Relaxed point defects in CdGa4P4S (R3m)

Each is one defect in a periodic cell, named by the atoms that it adds and removes. Nearby atoms may have rearranged, and its site needn't be the most stable one. Unless it was free, the lattice is the bulk crystal's, which may come from another functional.

F in place of one S atom (Cd7FGa28P28S6, charge -1), loosely relaxed in r2SCAN:
70
Lattice="-7.77 -6.729 0 1.9425 -10.0935 0 0 -2.243 16.1515" pbc="T T T"
Cd -5.838 -10.65 0.009
Cd 0.464 -6.468 0.006
P -5.828 -16.809 2.509
P -3.877 -13.457 2.52
P -5.842 -10.069 2.53
P -1.958 -10.09 2.507
P -3.898 -6.726 2.505
P -0.025 -6.747 2.525
P -1.941 -3.373 2.5
Ga 0.004 -11.219 3.239
Ga -5.823 -14.56 3.281
Ga -3.905 -11.219 3.281
Ga -5.829 -7.852 3.282
Ga -1.95 -7.854 3.276
Ga -3.885 -4.484 3.263
Ga 0.018 -4.508 3.276
P -0.001 -11.212 5.627
P -3.89 -4.488 5.648
P -5.832 -14.583 5.669
P -3.881 -11.207 5.666
P -1.961 -7.851 5.664
P -5.827 -7.847 5.668
P -0.011 -4.487 5.654
Ga -3.878 -15.705 6.426
Ga -5.823 -12.334 6.411
Ga -1.925 -12.338 6.402
Ga -3.883 -8.977 6.445
Ga -0.005 -8.978 6.408
Ga -1.949 -5.605 6.413
Ga 0.001 -2.254 6.402
P -3.877 -15.7 8.802
P -5.827 -12.328 8.79
P -1.917 -12.326 8.779
P -3.884 -8.972 8.829
P -0.009 -8.978 8.787
P -1.965 -5.597 8.785
P -0.007 -2.268 8.778
Ga -5.82 -16.857 9.508
Ga -3.852 -13.443 9.524
Ga -0.018 -6.72 9.514
Ga -5.823 -10.095 9.587
Ga -1.934 -10.102 9.592
Ga -3.875 -6.733 9.598
Ga -1.936 -3.37 9.602
P -5.823 -16.873 11.857
P -3.847 -13.434 11.877
P -0.034 -6.712 11.867
P -5.83 -10.084 11.968
P -1.944 -10.107 11.975
P -3.87 -6.731 11.979
P -1.936 -3.368 11.996
Ga -5.819 -14.592 12.324
Ga -1.945 -14.584 12.74
Ga -3.894 -11.228 12.738
Ga 0.022 -11.208 12.735
Ga -1.913 -7.869 12.736
Ga -5.818 -7.835 12.731
Ga 0.024 -4.509 12.733
F -5.878 -14.626 14.165
S -2.069 -14.55 15.029
S -4.027 -11.291 15.03
S 0.087 -11.095 15.028
S -1.82 -7.938 15.027
S -5.844 -7.691 15.021
S 0.07 -4.612 15.024
Cd -4.34 -15.403 16.143
Cd -1.913 -12.224 16.139
Cd -7.708 -9.051 16.141
Cd -3.908 -8.971 16.132
Cd -2.026 -5.634 16.13

F in place of one S atom (Cd16FGa64P64S15, charge +1), relaxed in r2SCAN:
160
Lattice="-15.54 0 0 -7.77 -13.458 0 -7.77 4.486 16.1515" pbc="T T T"
Cd -11.676 -13.447 -0.001
Cd -21.351 -10.083 -0.001
Cd -17.474 -10.084 0.019
Cd -13.616 -10.082 0.014
Cd -9.742 -10.078 -0.002
Cd -15.541 -6.749 0.015
Cd -11.635 -6.71 0.033
Cd -7.775 -6.729 0.019
Cd -3.916 -6.72 0.032
Cd -9.714 -3.362 0.019
Cd -5.828 -3.365 0.019
Cd -15.541 -0.002 0.004
Cd -7.767 -0.028 0.032
P -21.371 -10.091 2.5
P -17.465 -10.079 2.511
P -13.626 -10.078 2.508
P -9.721 -10.089 2.5
P -15.544 -6.756 2.509
P -19.436 -6.726 2.524
P -11.656 -6.725 2.525
P -7.776 -6.728 2.517
P -17.489 -3.368 2.499
P -13.603 -3.367 2.5
P -9.718 -3.363 2.517
P -5.832 -3.364 2.517
P -15.545 0.001 2.504
P -11.657 0.003 2.499
P -7.776 -0.004 2.524
P -3.893 0 2.5
Ga -23.316 -11.213 3.267
Ga -19.434 -11.216 3.26
Ga -15.545 -11.224 3.29
Ga -11.657 -11.217 3.257
Ga -21.378 -7.854 3.284
Ga -9.714 -7.853 3.285
Ga -17.497 -7.844 3.29
Ga -13.593 -7.844 3.29
Ga -19.429 -4.48 3.285
Ga -15.546 -4.483 3.26
Ga -11.662 -4.479 3.284
Ga -7.776 -4.485 3.282
Ga -17.487 -1.122 3.267
Ga -13.602 -1.121 3.267
Ga -9.724 -1.121 3.284
Ga -5.828 -1.122 3.283
P -23.311 -11.215 5.642
P -19.419 -11.215 5.636
P -11.659 -11.214 5.633
P -15.537 -4.493 5.635
P -17.483 -1.125 5.642
P -13.594 -1.123 5.642
P -15.538 -11.217 5.654
P -21.368 -7.854 5.655
P -17.479 -7.853 5.654
P -13.596 -7.853 5.654
P -9.708 -7.854 5.656
P -19.422 -4.486 5.656
P -11.652 -4.485 5.655
P -7.767 -4.488 5.654
P -9.713 -1.125 5.655
P -5.823 -1.126 5.654
Ga -23.307 -8.976 6.42
Ga -19.424 -8.977 6.409
Ga -15.536 -8.975 6.418
Ga -11.65 -8.978 6.41
Ga -21.364 -5.61 6.413
Ga -17.477 -5.607 6.41
Ga -13.594 -5.607 6.41
Ga -9.709 -5.61 6.413
Ga -19.421 -2.246 6.42
Ga -15.538 -2.246 6.4
Ga -11.653 -2.244 6.42
Ga -7.767 -2.246 6.412
Ga -17.484 1.12 6.399
Ga -13.596 1.121 6.4
Ga -9.713 1.118 6.41
Ga -5.822 1.117 6.409
P -23.306 -8.965 8.797
P -19.422 -8.974 8.78
P -15.537 -8.974 8.788
P -11.652 -8.976 8.781
P -21.363 -5.61 8.787
P -17.478 -5.609 8.781
P -13.595 -5.609 8.78
P -9.712 -5.611 8.787
P -19.431 -2.25 8.796
P -15.538 -2.247 8.777
P -11.644 -2.249 8.797
P -7.768 -2.243 8.786
P -17.483 1.121 8.777
P -13.594 1.121 8.777
P -9.711 1.12 8.781
P -5.825 1.12 8.78
Ga -25.249 -10.095 9.545
Ga -21.363 -10.095 9.545
Ga -17.481 -10.096 9.547
Ga -13.594 -10.097 9.547
Ga -19.418 -6.732 9.545
Ga -15.536 -6.73 9.547
Ga -11.656 -6.734 9.544
Ga -17.48 -3.368 9.545
Ga -13.594 -3.367 9.544
Ga -19.424 -0.002 9.545
Ga -15.538 -0.002 9.54
Ga -11.652 -0.001 9.545
Ga -7.768 0.002 9.543
Ga -23.307 -6.717 9.557
Ga -21.378 -3.373 9.556
Ga -9.697 -3.375 9.555
P -25.249 -10.094 11.923
P -21.363 -10.094 11.923
P -17.481 -10.095 11.922
P -13.594 -10.096 11.922
P -23.306 -6.72 11.949
P -19.419 -6.731 11.921
P -15.537 -6.729 11.922
P -11.655 -6.733 11.92
P -21.374 -3.37 11.948
P -17.48 -3.367 11.924
P -13.595 -3.366 11.922
P -9.701 -3.373 11.949
P -19.424 -0.001 11.923
P -15.539 -0.001 11.918
P -11.653 -0.002 11.923
P -7.77 0.002 11.919
Ga -25.252 -7.851 12.66
Ga -21.359 -7.851 12.661
Ga -17.475 -7.854 12.669
Ga -13.598 -7.855 12.669
Ga -23.306 -4.488 12.703
Ga -19.422 -4.49 12.66
Ga -15.537 -4.489 12.671
Ga -11.655 -4.492 12.659
Ga -21.369 -1.119 12.658
Ga -17.481 -1.123 12.667
Ga -13.597 -1.123 12.667
Ga -9.709 -1.122 12.658
Ga -19.422 2.242 12.67
Ga -15.536 2.242 12.667
Ga -11.651 2.241 12.671
Ga -7.767 2.245 12.669
F -23.305 -4.487 14.682
S -29.126 -7.845 14.967
S -25.201 -7.799 14.966
S -21.411 -7.801 14.966
S -17.492 -7.843 14.967
S -27.134 -4.473 14.965
S -19.493 -4.465 14.965
S -15.543 -4.488 14.97
S -25.236 -1.193 14.964
S -21.39 -1.185 14.964
S -17.483 -1.118 14.966
S -13.602 -1.12 14.966
S -23.311 2.23 14.967
S -19.427 2.246 14.969
S -15.54 2.241 14.966
S -11.652 2.243 14.97
Cd -27.168 -8.956 16.149
Cd -25.253 1.087 16.149
Cd -21.368 1.096 16.149

F in place of one S atom (Cd16FGa64P64S15, atomic moments summing to 0.5 μB), relaxed in r2SCAN:
160
Lattice="-15.54 0 0 -7.77 -13.458 0 -7.77 4.486 16.1515" pbc="T T T"
Cd -15.536 -13.443 0.002
Cd -19.418 -6.742 0.001
Cd -11.671 -6.723 0.003
Cd -7.778 -6.734 0.008
Cd -9.718 -3.354 0.009
Cd -5.823 -3.362 0.008
P -21.371 -10.09 2.49
P -17.479 -10.087 2.515
P -13.613 -10.085 2.514
P -9.723 -10.089 2.49
P -19.425 -6.733 2.506
P -15.547 -6.738 2.516
P -11.668 -6.731 2.507
P -7.776 -6.726 2.507
P -17.488 -3.368 2.491
P -13.603 -3.366 2.49
P -9.719 -3.361 2.507
P -5.833 -3.364 2.507
P -15.546 0.002 2.491
P -11.657 0.004 2.49
P -7.775 0.011 2.507
P -3.894 0.003 2.49
Ga -23.317 -11.212 3.255
Ga -19.432 -11.214 3.258
Ga -15.546 -11.206 3.294
Ga -11.661 -11.214 3.258
Ga -21.372 -7.851 3.265
Ga -17.484 -7.852 3.294
Ga -13.61 -7.85 3.295
Ga -9.722 -7.849 3.266
Ga -19.428 -4.488 3.265
Ga -15.545 -4.484 3.259
Ga -11.664 -4.485 3.264
Ga -7.777 -4.483 3.268
Ga -17.489 -1.121 3.254
Ga -13.603 -1.119 3.254
Ga -9.718 -1.115 3.265
Ga -5.834 -1.117 3.264
P -23.312 -11.218 5.634
P -19.425 -11.215 5.64
P -11.657 -11.216 5.64
P -21.368 -7.853 5.638
P -9.715 -7.853 5.639
P -19.423 -4.486 5.639
P -15.539 -4.486 5.64
P -11.658 -4.483 5.638
P -7.771 -4.485 5.64
P -17.481 -1.121 5.633
P -13.601 -1.118 5.634
P -9.715 -1.117 5.638
P -5.826 -1.12 5.638
P -15.54 -11.217 5.664
P -17.485 -7.849 5.665
P -13.596 -7.849 5.664
Ga -23.312 -8.978 6.394
Ga -19.429 -8.975 6.409
Ga -15.54 -8.972 6.419
Ga -11.652 -8.977 6.411
Ga -21.367 -5.609 6.393
Ga -17.48 -5.603 6.41
Ga -13.597 -5.603 6.41
Ga -9.715 -5.608 6.391
Ga -19.421 -2.241 6.395
Ga -15.54 -2.243 6.405
Ga -11.66 -2.238 6.394
Ga -7.771 -2.24 6.392
Ga -17.484 1.12 6.405
Ga -13.598 1.123 6.405
Ga -9.716 1.121 6.411
Ga -5.824 1.118 6.41
P -23.308 -8.985 8.767
P -19.424 -8.972 8.781
P -15.538 -8.972 8.788
P -11.653 -8.973 8.783
P -21.365 -5.609 8.763
P -17.481 -5.608 8.782
P -13.594 -5.607 8.782
P -9.711 -5.607 8.762
P -19.414 -2.239 8.768
P -15.538 -2.244 8.786
P -11.663 -2.237 8.768
P -7.769 -2.243 8.762
P -17.483 1.121 8.786
P -13.596 1.123 8.787
P -9.712 1.121 8.783
P -5.826 1.119 8.783
Ga -17.483 -10.094 9.546
Ga -13.595 -10.096 9.547
Ga -23.309 -6.74 9.508
Ga -19.426 -6.728 9.541
Ga -15.537 -6.728 9.546
Ga -11.649 -6.729 9.541
Ga -21.359 -3.361 9.509
Ga -9.72 -3.36 9.511
Ga -7.77 -0.004 9.541
Ga -25.252 -10.092 9.552
Ga -21.364 -10.09 9.552
Ga -17.482 -3.368 9.551
Ga -13.594 -3.368 9.551
Ga -19.427 -0.002 9.552
Ga -15.54 0 9.551
Ga -11.651 0 9.552
P -25.25 -10.09 11.932
P -21.363 -10.088 11.932
P -17.483 -10.094 11.918
P -13.593 -10.097 11.918
P -23.307 -6.753 11.875
P -19.424 -6.727 11.915
P -15.536 -6.727 11.918
P -11.65 -6.73 11.915
P -21.347 -3.354 11.877
P -17.483 -3.367 11.931
P -13.589 -3.369 11.931
P -9.727 -3.355 11.88
P -19.429 -0.003 11.932
P -15.537 -0.001 11.929
P -11.649 -0.004 11.932
P -7.769 -0.002 11.915
Ga -23.305 -4.49 12.467
Ga -13.594 -7.852 12.662
Ga -25.248 -7.841 12.679
Ga -21.365 -7.839 12.679
Ga -17.48 -7.849 12.661
Ga -19.431 -4.49 12.676
Ga -15.536 -4.487 12.677
Ga -11.641 -4.494 12.677
Ga -21.376 -1.129 12.681
Ga -17.483 -1.123 12.672
Ga -13.594 -1.125 12.673
Ga -9.702 -1.128 12.679
Ga -19.423 2.242 12.679
Ga -15.536 2.245 12.672
Ga -11.652 2.241 12.678
Ga -7.769 2.242 12.661
F -23.301 -4.505 14.367
S -29.126 -7.846 14.957
S -17.493 -7.842 14.956
S -25.203 -7.717 14.977
S -21.41 -7.718 14.976
S -27.066 -4.517 14.976
S -19.557 -4.5 14.974
S -15.542 -4.501 14.976
S -25.164 -1.228 14.976
S -21.465 -1.222 14.978
S -17.49 -1.118 14.969
S -13.594 -1.125 14.971
S -23.313 2.232 14.956
S -11.64 2.25 14.976
S -19.44 2.254 14.977
S -15.539 2.252 14.969
Cd -15.542 -8.972 16.141
Cd -27.139 -8.92 16.135
Cd -19.474 -8.926 16.135
Cd -29.079 -5.591 16.136
Cd -17.557 -5.584 16.135
Cd -24.93 -5.414 16.141
Cd -21.689 -5.412 16.139
Cd -23.314 -2.629 16.142
Cd -25.236 1.047 16.137
Cd -21.387 1.058 16.136

F in place of one S atom (Cd7FGa28P28S6, charge +1), loosely relaxed in HSE06:
70
Lattice="-7.77 -6.729 0 1.9425 -10.0935 0 0 -2.243 16.1515" pbc="T T T"
Cd -3.891 -13.46 0.005
Cd -5.828 -10.101 0.014
Cd -1.899 -10.034 0.012
Cd -7.751 -6.807 0.011
Cd -0.005 -6.729 0.014
Cd -2.014 -3.362 0.011
P -5.836 -16.83 2.509
P -3.918 -13.445 2.5
P -5.832 -10.119 2.506
P -1.947 -10.086 2.509
P -3.893 -6.731 2.487
P 0.016 -6.706 2.506
P -1.961 -3.361 2.509
Ga -5.829 -14.595 3.281
Ga -3.874 -11.214 3.285
Ga -0.003 -11.218 3.284
Ga -5.825 -7.855 3.263
Ga -1.94 -7.846 3.262
Ga -3.891 -4.494 3.261
Ga -0.012 -4.477 3.288
P -5.834 -14.578 5.65
P -5.832 -7.852 5.641
P -1.943 -7.839 5.639
P -3.896 -4.482 5.64
P -3.886 -11.213 5.653
P -0.006 -11.215 5.655
P -0.011 -4.481 5.655
Ga -3.882 -15.705 6.403
Ga -5.826 -12.337 6.404
Ga -1.94 -12.343 6.416
Ga -3.878 -8.97 6.401
Ga 0 -8.974 6.405
Ga -1.944 -5.607 6.413
Ga 0.003 -2.24 6.415
P -3.884 -15.707 8.783
P -5.827 -12.335 8.784
P -1.952 -12.343 8.798
P -3.882 -8.971 8.779
P -0.001 -8.972 8.784
P -1.938 -5.606 8.797
P 0.002 -2.236 8.796
Ga -5.817 -10.094 9.543
Ga -1.936 -10.1 9.544
Ga -3.874 -6.735 9.545
Ga 0.018 -6.74 9.548
Ga -1.935 -3.365 9.549
Ga -5.821 -16.814 9.551
Ga -3.891 -13.473 9.55
P -5.822 -16.814 11.95
P -3.891 -13.466 11.95
P -5.825 -10.092 11.928
P -1.942 -10.1 11.928
P -3.877 -6.727 11.929
P 0.007 -6.735 11.947
P -1.939 -3.367 11.935
Ga -5.82 -14.584 12.704
Ga -1.932 -14.585 12.669
Ga -3.879 -11.221 12.662
Ga 0.011 -11.219 12.663
Ga -5.812 -7.854 12.662
Ga -1.933 -7.862 12.662
Ga 0.013 -4.493 12.662
F -5.825 -14.583 14.683
S -2.006 -14.536 14.977
S -3.909 -11.254 14.969
S 0.068 -11.178 14.971
S -1.907 -7.858 14.97
S -5.859 -7.816 14.968
S -0.002 -4.57 14.969
Cd -3.895 -8.977 16.133

F in place of one S atom (Cd7FGa28P28S6, atomic moments summing to 0.5 μB), loosely relaxed in HSE06:
70
Lattice="-7.77 -6.729 0 1.9425 -10.0935 0 0 -2.243 16.1515" pbc="T T T"
Cd -5.843 -10.464 0
P -5.832 -16.821 2.501
P -3.905 -13.452 2.512
P -5.835 -10.102 2.521
P -1.956 -10.091 2.5
P -3.893 -6.732 2.487
P 0.001 -6.72 2.517
P -1.949 -3.365 2.497
Ga -3.885 -4.491 3.247
Ga -5.83 -14.582 3.283
Ga -3.888 -11.22 3.285
Ga -0.001 -11.217 3.256
Ga -5.827 -7.852 3.259
Ga -1.944 -7.854 3.258
Ga 0.002 -4.489 3.284
P 0.002 -11.216 5.636
P -5.829 -7.852 5.646
P -1.951 -7.846 5.644
P -3.893 -4.481 5.633
P -5.832 -14.582 5.661
P -3.881 -11.213 5.66
P -0.012 -4.489 5.655
Ga -3.876 -15.707 6.405
Ga -5.823 -12.337 6.405
Ga -1.927 -12.34 6.403
Ga -3.881 -8.974 6.415
Ga -0.004 -8.978 6.4
Ga -1.951 -5.607 6.406
Ga 0.005 -2.251 6.4
P -3.882 -15.707 8.784
P -5.826 -12.336 8.784
P -1.932 -12.335 8.782
P -3.883 -8.972 8.797
P -0.004 -8.974 8.78
P -1.953 -5.601 8.785
P 0.002 -2.257 8.778
Ga -5.822 -16.841 9.52
Ga -3.867 -13.459 9.526
Ga -0.002 -6.729 9.526
Ga -5.818 -10.097 9.561
Ga -1.935 -10.101 9.562
Ga -3.875 -6.735 9.567
Ga -1.933 -3.368 9.57
P -5.822 -16.846 11.892
P -3.863 -13.452 11.9
P -5.826 -10.088 11.946
P -1.945 -10.107 11.948
P -0.014 -6.724 11.902
P -3.872 -6.732 11.95
P -1.937 -3.368 11.963
Ga -5.816 -14.59 12.494
Ga -1.936 -14.587 12.704
Ga -3.888 -11.229 12.701
Ga 0.016 -11.213 12.7
Ga -1.923 -7.869 12.698
Ga -5.815 -7.844 12.696
Ga 0.019 -4.5 12.699
F -5.821 -14.614 14.4
S -2.041 -14.542 15.001
S -3.99 -11.283 14.999
S 0.082 -11.126 14.999
S -1.857 -7.907 14.996
S -5.848 -7.739 14.993
S 0.045 -4.598 14.996
Cd -4.16 -15.517 16.136
Cd -1.909 -12.239 16.137
Cd -7.721 -9.053 16.139
Cd -3.904 -8.978 16.121
Cd 0.285 -8.805 16.147
Cd -2.021 -5.621 16.132

F in place of one S atom (Cd7FGa28P28S6, charge -1), loosely relaxed in HSE06:
70
Lattice="-7.77 -6.729 0 1.9425 -10.0935 0 0 -2.243 16.1515" pbc="T T T"
Cd -5.838 -10.637 0.013
Cd 0.454 -6.472 0.005
P -5.831 -16.811 2.505
P -3.881 -13.462 2.521
P -5.839 -10.072 2.532
P -1.959 -10.089 2.504
P -3.898 -6.726 2.502
P -0.023 -6.741 2.525
P -1.943 -3.369 2.496
Ga 0.001 -11.217 3.244
Ga -5.826 -14.562 3.283
Ga -3.902 -11.224 3.278
Ga -5.831 -7.851 3.278
Ga -1.949 -7.852 3.274
Ga -3.884 -4.483 3.264
Ga 0.016 -4.503 3.274
P 0.003 -11.211 5.634
P -5.832 -14.582 5.673
P -3.882 -11.209 5.666
P -1.959 -7.851 5.664
P -5.829 -7.845 5.666
P -3.89 -4.483 5.651
P -0.011 -4.491 5.655
Ga -3.877 -15.703 6.424
Ga -5.822 -12.335 6.413
Ga -1.925 -12.334 6.403
Ga -3.885 -8.976 6.436
Ga -0.005 -8.977 6.413
Ga -1.95 -5.606 6.412
Ga 0.003 -2.256 6.401
P -3.879 -15.702 8.8
P -5.826 -12.33 8.793
P -1.914 -12.325 8.78
P -3.886 -8.971 8.821
P -0.009 -8.977 8.792
P -1.969 -5.596 8.785
P -0.003 -2.272 8.777
Ga -5.821 -16.86 9.508
Ga -3.849 -13.444 9.521
Ga -0.02 -6.718 9.514
Ga -5.821 -10.097 9.588
Ga -1.937 -10.1 9.591
Ga -3.878 -6.735 9.596
Ga -1.934 -3.371 9.599
P -5.822 -16.877 11.858
P -3.841 -13.434 11.875
P -0.039 -6.707 11.867
P -5.83 -10.085 11.971
P -1.945 -10.108 11.974
P -3.87 -6.733 11.978
P -1.936 -3.365 11.991
Ga -5.819 -14.591 12.328
Ga -1.94 -14.585 12.742
Ga -3.893 -11.229 12.742
Ga 0.021 -11.207 12.741
Ga -1.914 -7.87 12.739
Ga -5.818 -7.838 12.736
Ga 0.021 -4.505 12.74
F -5.875 -14.625 14.159
S -2.067 -14.554 15.031
S -4.028 -11.292 15.032
S 0.083 -11.094 15.032
S -1.82 -7.939 15.029
S -5.844 -7.694 15.024
S 0.076 -4.61 15.028
Cd -4.332 -15.409 16.144
Cd -1.916 -12.23 16.132
Cd -7.709 -9.048 16.134
Cd -3.906 -8.972 16.127
Cd -2.021 -5.633 16.122
